Relaxed structures: Fm-3m KI(100) on Pnma Sr2Si(100)

2 cells of KI(100) on 1 of Sr2Si(100), with [011] along [010]; the film is strained by +3.3% and −3.6% in the plane and +0.2% along its normal. The learned potential PET-MAD placed the film on the substrate, for up to three pairs of terminations. DFT then relaxed up to 6 Å on each side of the interface, with the rest of the substrate held and the rest of the film rigid, and the same atoms of each slab alone.

The interface (12 I, 12 K, 12 Si and 24 Sr atoms), relaxed in r2SCAN+rVV10:
60
Lattice="5.1204 0 0 0 9.5599 0 0 0 57.6" pbc="T T F"
Sr 1.281 7.679 6.973
Sr 1.278 3.753 7.466
Si 3.845 5.834 8.236
Si 1.282 0.947 8.659
Sr 3.843 8.96 9.315
Sr 3.846 3.102 10.297
Sr 1.287 6.441 10.641
Sr 1.279 0.728 11.81
Si 3.84 8.579 12.519
Si 1.28 3.799 12.575
Sr 3.84 5.524 13.34
Sr 3.84 1.676 14.415
Sr 1.28 7.883 14.725
Sr 1.28 4.036 15.799
Si 1.28 0.981 16.621
Si 3.84 5.761 16.564
Sr 3.84 8.816 17.386
Sr 3.84 3.103 18.46
Sr 1.28 6.456 18.77
Sr 1.28 0.744 19.845
Si 3.84 8.579 20.609
Si 1.28 3.799 20.666
Sr 3.84 5.524 21.431
Sr 3.84 1.676 22.506
Sr 1.28 7.883 22.815
Sr 1.28 4.036 23.89
Si 1.28 0.981 24.711
Si 3.84 5.761 24.655
Sr 3.841 8.794 25.472
Sr 3.841 3.121 26.539
Sr 1.283 6.422 27.018
Sr 1.282 0.609 27.911
Si 3.842 8.622 28.647
Si 1.284 3.726 29.011
Sr 3.846 5.759 29.809
Sr 3.845 1.938 30.159
K 1.294 8.516 32.217
K 1.293 3.779 33.107
I 3.854 6.167 33.094
I 3.855 1.309 33.309
I 1.311 8.548 36.51
I 1.311 3.778 36.593
K 3.872 6.2 36.623
K 3.872 1.349 36.715
I 3.877 1.383 40.117
K 1.317 3.773 40.117
I 3.877 6.163 40.117
K 1.317 8.553 40.117
K 3.877 1.383 43.632
I 1.317 3.773 43.632
K 3.877 6.163 43.632
I 1.317 8.553 43.632
I 3.883 1.392 47.12
K 1.326 3.781 47.146
I 3.883 6.171 47.12
K 1.326 8.561 47.146
K 3.882 1.389 50.592
K 3.882 6.169 50.592
I 1.321 3.781 50.655
I 1.321 8.561 50.655

The strained slab of Fm-3m KI(100) alone (12 I and 12 K atoms), relaxed in r2SCAN+rVV10:
24
Lattice="5.1204 0 0 0 9.5599 0 0 0 30.72" pbc="T T F"
I 3.907 1.388 6.58
K 1.348 3.776 6.643
I 3.907 6.168 6.58
K 1.348 8.556 6.643
K 3.907 1.383 10.089
I 1.345 3.774 10.114
K 3.907 6.163 10.089
I 1.345 8.554 10.114
I 3.904 1.379 13.602
K 1.343 3.768 13.602
I 3.904 6.158 13.602
K 1.343 8.548 13.602
K 3.904 1.379 17.117
I 1.343 3.768 17.117
K 3.904 6.158 17.117
I 1.343 8.548 17.117
I 3.91 1.387 20.605
K 1.352 3.777 20.631
I 3.91 6.167 20.605
K 1.352 8.557 20.631
K 3.909 1.385 24.077
I 1.347 3.777 24.14
K 3.909 6.165 24.077
I 1.347 8.556 24.14
